Relaxed structures: Lu3Pt on amorphous HfSiO4

The learned potential PET-MAD made the oxide and the electrode by melting and quenching. DFT then relaxed the atoms toward forces of 0.1 eV/Å.

A periodic stack of oxide and electrode (Hf19Lu35O76Pt12Si19), relaxed in r2SCAN:
161
Lattice="10.5 0 0 0 10.5 0 0 0 26.3344" pbc="T T T"
O 5.105 3.489 0.022
Si 6.722 3.6 0.169
O 7.824 7.543 0.21
Si 3.606 4.043 0.287
Si 2.49 9.825 0.416
O 3.032 8.285 0.556
O 3.562 5.636 0.664
O 6.326 0.01 0.833
O 10.209 6.128 0.836
O 5.589 7.322 0.842
Si 9.83 10.314 1.007
Si 3.988 7.104 1.208
O 1.033 10.126 1.21
O 3.546 0.278 1.252
O 3.132 3.2 1.601
O 7.358 3.24 1.596
O 9.757 1.211 1.817
Hf 7.106 8.599 1.793
O 8.967 9.226 1.807
Si 5.071 0.332 1.911
O 0.108 3.441 2.115
Hf 0.104 5.341 2.59
O 5.307 9.423 2.713
Hf 1.092 1.341 2.825
O 3.871 7.142 2.828
O 5.202 1.534 2.938
Hf 8.736 2.789 2.926
Si 3.133 3.589 3.161
O 2.067 4.835 3.235
O 6.86 7.625 3.598
O 7.993 0.949 3.706
O 9.045 4.838 3.694
O 2.647 2.21 3.89
O 4.407 3.969 4.041
O 0.791 6.931 4.006
O 1.19 10.362 3.992
O 10.421 2.171 4.291
Hf 2.833 6.287 4.483
Hf 4.842 8.487 4.465
Hf 4.704 1.951 4.916
O 7.791 3.053 4.939
O 9.024 8.138 4.89
O 2.922 8.224 5.025
Si 7.489 7.719 5.125
O 4.067 10.466 5.124
Si 7.75 1.416 5.203
O 4.729 6.527 5.3
Si 10.427 7.439 5.321
Hf 2.149 9.94 5.686
O 6.414 8.791 5.76
O 6.36 1.034 5.906
Si 10.461 1.978 5.892
Hf 8.604 4.687 5.951
O 7.466 6.381 6.044
O 10.21 6.024 6.084
O 9.051 1.124 6.235
O 2.562 5.242 6.16
O 0.639 8.571 6.251
O 1.275 1.252 6.462
O 4.676 3.059 6.612
O 10.211 3.435 6.553
Hf 4.524 5.053 6.776
Lu 1.04 4.86 7.627
Lu 5.775 9.98 7.691
Lu 0.142 9.103 8.375
Lu 8.601 1.303 8.516
Lu 7.293 6.281 8.476
Lu 2.265 1.143 8.605
Lu 5.782 2.993 8.917
Pt 10.035 6.6 9.162
Pt 7.908 9.072 9.17
Pt 4.612 5.567 9.393
Pt 4.517 0.926 10.243
Lu 2.118 6.943 10.334
Lu 3.002 3.602 10.715
Lu 9.984 4.389 10.706
Lu 5.389 7.941 10.678
Pt 7.948 2.553 10.934
Lu 10.322 1.047 11.039
Lu 7.018 0.047 11.314
Lu 9.399 7.995 11.458
Lu 2.605 10.282 11.825
Lu 6.713 4.787 12.127
Pt 1.087 5.632 12.53
Pt 7.104 7.513 12.943
Lu 4.879 1.99 13.034
Lu 3.787 5.927 13.073
Pt 0.252 0.162 13.517
Lu 1.084 3.127 13.745
Lu 8.383 1.975 13.793
Lu 1.552 8.079 14.007
Lu 4.943 9.041 14.053
Lu 9.395 5.829 14.243
Lu 8.585 9.242 14.671
Pt 6.447 3.59 14.848
Lu 6.441 6.295 15.272
Lu 2.136 0.804 15.549
Lu 3.851 3.793 15.723
Pt 3.78 6.804 15.751
Lu 5.878 1.107 16.193
Pt 0.414 8.719 16.334
Lu 1.264 5.668 16.825
Lu 8.417 3.848 16.873
Pt 0.593 2.953 17.109
Lu 2.955 8.793 17.361
Lu 9.882 0.497 17.523
Lu 8.829 7.492 17.715
Lu 4.916 5.731 18.136
Lu 2.824 2.685 18.736
O 8.247 3.783 19.113
Si 7.818 5.383 19.396
Hf 10.085 3.024 19.613
O 9.417 8.022 19.633
O 9.602 0.99 19.69
O 6.181 5.231 19.955
O 1.368 2.427 20.478
O 3.557 3.498 20.849
O 8.78 5.69 20.761
O 7.441 0.255 20.976
Si 9.436 7.199 20.995
O 5.822 2.32 21.129
Si 8.939 0.852 21.198
Hf 5.418 4.227 21.513
O 8.986 2.457 21.659
Si 2.342 2.849 21.721
O 0.415 7.034 21.677
Si 6.222 0.938 21.807
O 8.533 7.957 22.124
O 4.978 10.447 22.053
O 9.645 0.058 22.402
O 5.975 7.638 22.539
O 1.55 3.975 22.568
O 4.323 5.568 22.598
O 2.786 1.64 22.715
O 6.877 4.226 22.876
O 1.578 9.607 22.904
Si 7.399 7.98 23.229
O 6.975 1.37 23.252
Si 4.735 6.932 23.322
Hf 1.379 7.592 23.258
O 3.472 7.989 23.372
Hf 3.473 10.357 23.354
Hf 8.267 3.11 23.526
Hf 0.133 0.009 24.093
O 7.276 9.307 24.147
O 10.463 2.064 24.217
O 7.721 6.779 24.332
Hf 0.924 3.872 24.377
O 9.431 4.551 24.494
O 0.999 5.998 24.512
O 10.388 8.275 24.475
O 4.81 0.256 24.803
O 5.251 6.718 24.857
Hf 6.678 0.432 25.065
O 2.145 10.284 25.244
Hf 9.639 6.511 25.331
O 7.347 2.529 25.412
O 2.557 3.688 25.477
Si 6.619 6.665 25.765
O 9.414 10.476 25.799
O 7.06 5.142 26.156

A periodic stack of oxide and electrode (Hf19Lu35O76Pt12Si19), relaxed in r2SCAN:
161
Lattice="10.5 0 0 0 10.5 0 0 0 25.4834" pbc="T T T"
Hf 5.444 3.043 0.033
O 5.511 0.981 0.128
Si 3.984 5.472 0.058
Si 9.049 6.529 0.16
O 8.714 8.126 0.498
O 3.239 10.037 0.451
Si 1.474 6.815 0.609
O 5.526 8.887 0.656
O 9.729 0.348 0.814
O 5.136 6.328 0.778
O 3.738 4.134 1.004
Si 4.738 10.287 0.954
Hf 1.465 0.126 1.12
O 1.375 8.256 1.355
O 2.242 1.825 1.533
O 8.686 5.908 1.65
Si 5.235 7.651 1.677
O 10.475 3.72 1.83
O 1.738 5.824 1.913
O 6.449 3.67 1.994
Hf 1.889 3.648 2.091
O 4.798 0.03 2.541
Si 9.427 0.516 2.469
O 3.878 7.905 2.588
Hf 8.773 3.917 2.741
O 6.489 7.59 2.677
Hf 8.402 7.846 2.672
O 8.433 9.783 2.804
O 8.761 1.922 2.87
O 0.448 0.204 2.961
Hf 1.943 7.299 3.369
Si 5.859 3.956 3.491
O 5.025 5.355 3.627
O 10.385 7.636 3.708
O 2.072 3.522 4
O 5 2.758 4.124
Hf 4.2 9.498 4.103
O 9.754 4.759 4.272
O 7.205 4.17 4.428
O 2.244 8.891 4.475
O 3.143 0.631 4.734
O 2.874 6.208 4.745
O 8.193 7.767 4.833
Si 4.481 6.144 4.951
O 4.991 7.71 5.076
Si 9.775 7.872 5.228
O 5.584 10.353 5.317
Si 1.707 3.111 5.502
O 0.779 1.796 5.619
Hf 1.423 10.42 5.647
Hf 4.596 1.644 5.687
Si 10.075 5.04 5.812
O 10.136 9.284 5.922
O 10.336 6.64 6.12
Lu 6.639 8.671 6.088
O 0.919 4.299 6.298
O 5.147 5.386 6.267
O 3.056 2.897 6.42
Hf 6.881 4.242 6.593
O 6.16 2.434 6.755
O 8.847 4.677 6.812
Lu 9.657 9.58 8.231
Pt 2.175 10.173 8.156
Lu 2.352 2.405 8.5
Lu 5.21 6.183 8.524
Pt 7.158 8.095 8.631
Lu 5.949 1.841 8.843
Lu 8.784 5.862 8.862
Lu 1.732 7.533 9.074
Lu 4.638 9.42 9.478
Pt 6.865 4.222 9.715
Pt 7.532 10.394 9.961
Lu 8.916 2.258 10.129
Pt 9.852 7.969 10.471
Pt 3.753 1.397 10.662
Lu 1.249 10.487 10.798
Pt 3.725 6.96 10.877
Lu 4.514 4.157 11.231
Lu 0.887 4.135 11.348
Lu 6.607 7.26 11.406
Lu 6.1 1.166 12.09
Lu 1.187 7.259 12.348
Lu 8.906 9.921 12.277
Lu 7.953 4.168 12.61
Pt 10.174 2.028 12.651
Lu 3.859 9.002 12.808
Lu 2.587 1.908 13.139
Lu 3.054 5.334 14.074
Lu 9.042 7.166 14.097
Lu 1.037 9.755 14.502
Lu 6.471 9.351 14.553
Lu 0.11 4.128 14.727
Lu 6.107 6.018 14.701
Lu 8.57 1.492 14.984
Pt 3.795 0.097 15.153
Lu 5.109 2.635 15.361
Pt 1.022 6.92 15.492
Pt 7.705 4.034 15.889
Lu 3.632 7.987 16.139
Lu 1.756 1.737 16.539
Pt 7.138 7.702 16.636
Lu 9.352 9.302 16.842
Lu 9.252 5.952 17.137
Lu 2.166 5.246 17.435
Lu 5.829 10.204 17.6
Lu 5.831 5.309 17.88
Si 4.116 2.378 18.044
Lu 8.77 2.497 18.116
O 2.465 2.115 18.613
O 4.803 3.648 18.899
O 4.636 9.134 19.023
Si 3.995 7.593 19.098
O 4.84 1.168 19.159
O 1.49 5.539 19.396
O 7.481 2.342 19.841
O 5.138 6.443 19.765
O 10.061 2.029 19.892
Hf 1.494 1.914 20.426
Hf 5.598 2.497 20.629
O 3.222 7.979 20.591
Hf 4.084 10.37 20.713
Si 1.246 5.274 20.941
O 1.896 10.457 20.899
O 3.445 2.12 21.281
O 1.529 3.723 21.328
O 7.032 5.456 21.268
Si 5.485 5.833 21.259
O 8.438 10.273 21.323
Hf 8.68 1.727 21.429
O 4.851 4.344 21.457
O 10.345 5.819 21.493
O 5.894 9.521 21.52
O 2.494 5.783 21.949
O 8.068 7.739 22.015
Si 7.422 9.194 21.997
Si 3.199 7.262 22.059
O 6.726 1.882 22.206
O 4.771 6.842 22.338
Hf 8.598 5.852 22.373
O 0.512 1.601 22.457
O 8.71 3.601 22.625
Hf 3.376 3.637 22.704
O 3.691 10.339 22.814
Hf 1.643 10.04 22.898
O 2.298 8.159 23.006
Hf 5.545 0.558 23.169
O 10.353 9.307 23.647
O 7.171 9.623 23.614
O 8.639 1.236 23.742
O 4.637 2.348 23.723
Si 0.801 2.246 23.978
Si 8.595 2.839 24.079
O 1.981 3.317 24.065
O 4.607 4.711 24.263
O 8.32 5.96 24.346
O 1.304 0.811 24.62
O 10.074 2.996 24.738
Hf 8.907 9.884 24.687
O 7.32 3.24 24.961
O 2.74 6.425 25.152
O 0.136 6.412 25.312

A periodic stack of oxide and electrode (Hf19Lu35O76Pt12Si19), relaxed in r2SCAN:
161
Lattice="10.5 0 0 0 10.5 0 0 0 25.8507" pbc="T T T"
O 9.559 3.631 0.132
O 4.218 9.83 0.063
Si 9.228 8.67 0.285
O 2.068 3.177 0.43
O 1.724 0.423 0.608
O 8.754 10.218 0.57
O 4.587 1.743 0.882
Hf 7.836 4.044 0.907
O 6.074 7.727 0.983
Hf 0.455 4.465 1.242
O 2.954 7.953 1.345
O 7.543 2.026 1.472
Si 7.925 0.45 1.713
O 9.159 7.858 1.663
Hf 2.383 1.74 1.891
Hf 4.914 8.947 1.947
O 6.375 10.45 2.027
O 9.066 4.989 2.156
O 1.03 6.237 2.443
O 6.163 3.992 2.512
Si 2.409 7.073 2.632
Hf 5.655 1.994 2.656
O 0.834 2.994 2.678
O 3.578 10.422 2.743
O 8.735 0.368 3.122
O 3.727 6.226 3.094
O 3.791 2.623 3.226
Hf 9.17 6.692 3.224
O 1.343 0.609 3.446
O 2.164 8.338 3.73
O 7.185 6.422 3.813
Si 2.441 9.99 3.846
Hf 5.348 5.298 3.931
O 5.27 8.524 3.874
O 8.918 8.491 4.292
Hf 0.142 2.248 4.487
O 8.716 2.964 4.537
O 5.663 1.412 4.577
Si 8.897 10.107 4.558
O 9.949 5.88 4.893
Hf 6.799 8.029 5.128
Hf 4.081 2.508 5.301
O 3.751 4.502 5.253
O 9.995 0.466 5.366
O 6.181 3.911 5.401
O 2.901 10.033 5.406
O 7.487 10.012 5.399
O 2.068 2.281 5.503
O 5.286 6.6 5.602
Si 7.712 3.326 5.745
Hf 3.666 8.034 5.793
Hf 1.783 4.557 6.121
O 2.279 6.614 6.087
Si 9.23 5.865 6.324
O 8.177 7.119 6.563
O 5.436 8.964 6.606
O 7.575 2.031 6.74
O 8.351 4.533 6.657
Hf 6.216 0.396 6.769
O 4.431 1.369 7.037
Lu 2.145 0.761 7.253
Lu 4.824 5.247 7.304
O 10.478 5.85 7.375
Lu 1.788 7.094 8.201
Lu 8.97 1.37 8.378
Pt 2.573 4.015 8.524
Lu 8.46 8.102 8.499
Pt 0.402 9.622 8.683
Lu 4.838 8.518 8.852
Lu 10.357 4.571 9.133
Lu 4.709 2.075 9.184
Pt 6.836 10.381 9.369
Lu 7.2 4.453 10.335
Lu 1.79 2.285 10.6
Lu 4.024 5.178 10.589
Pt 9.097 6.519 10.732
Lu 2.17 9.571 10.713
Lu 9.403 9.699 10.994
Lu 6.737 7.716 11.568
Pt 3.927 7.724 11.698
Lu 5.101 0.06 11.754
Lu 1.079 6.432 11.834
Lu 9.304 2.471 12.103
Pt 3.918 2.687 12.232
Pt 7.669 0.065 12.975
Lu 8.593 5.336 13.247
Lu 6.368 2.781 13.358
Lu 0.881 0.646 13.585
Lu 4.976 5.861 13.893
Lu 1.968 3.824 13.992
Lu 9.394 8.408 13.974
Lu 2.536 8.327 14.076
Lu 5.989 9.095 14.659
Lu 3.769 1.173 14.89
Pt 9.874 3.427 14.893
Pt 7.447 6.84 15.331
Lu 8.431 1.031 15.412
Lu 0.422 6.08 15.756
Pt 3.166 6.359 15.948
Pt 0.383 9.649 15.876
Pt 5.965 2.259 16.119
Lu 7.775 4.337 16.518
Lu 0.949 1.867 16.609
Lu 3.908 3.91 16.933
Lu 5.46 7.207 17.256
Lu 2.511 8.854 17.339
Lu 8.731 8.5 17.413
Lu 5.551 0.069 17.737
O 0.716 5.112 18.817
O 8.645 4.495 19.044
O 3.223 3.784 19.081
O 9.196 7.119 19.213
O 8.335 9.852 19.268
Si 9.789 5.625 19.473
O 6.117 0.874 19.639
O 6.271 3.653 19.636
Si 1.953 4.55 19.792
O 8.432 2.003 19.993
Si 7.66 0.59 20.079
Hf 4.751 2.509 20.099
Si 7.815 3.514 20.089
O 2.521 5.816 20.595
Hf 7.933 8.272 20.633
O 1.287 3.484 20.835
O 10.026 5.481 21.045
O 2.181 8.337 21.138
O 7.997 3.943 21.619
O 6.367 7.566 21.611
O 7.611 10.306 21.553
O 3.644 3.256 21.847
Si 2.393 6.88 21.797
O 5.834 2.1 21.924
O 1.918 1.242 22.01
O 9.291 7.774 21.979
Si 2.045 2.83 22.113
Hf 2.79 9.967 22.062
O 4.732 9.863 22.264
Si 9.99 6.379 22.39
O 3.865 6.792 22.54
Si 5.477 6.846 22.746
O 6.089 5.27 22.76
O 1.088 6.528 22.76
Hf 6.162 0.413 22.91
Si 7.65 4.585 23.054
Hf 5.03 3.399 23.439
O 8.911 5.566 23.377
O 1.613 3.427 23.556
O 2.372 9.368 23.802
O 4.453 1.563 24.127
O 7.058 3.463 24.081
O 5.787 7.39 24.228
O 3.793 4.371 24.596
O 6.398 0.35 24.906
Si 2.224 4.118 24.924
O 8.129 8.013 25.13
Si 4.916 0.729 25.489
O 1.353 5.348 25.491
Si 6.791 7.165 25.504
O 0.215 8.619 25.561
Hf 2.086 9.207 25.712
O 7.115 5.603 25.757
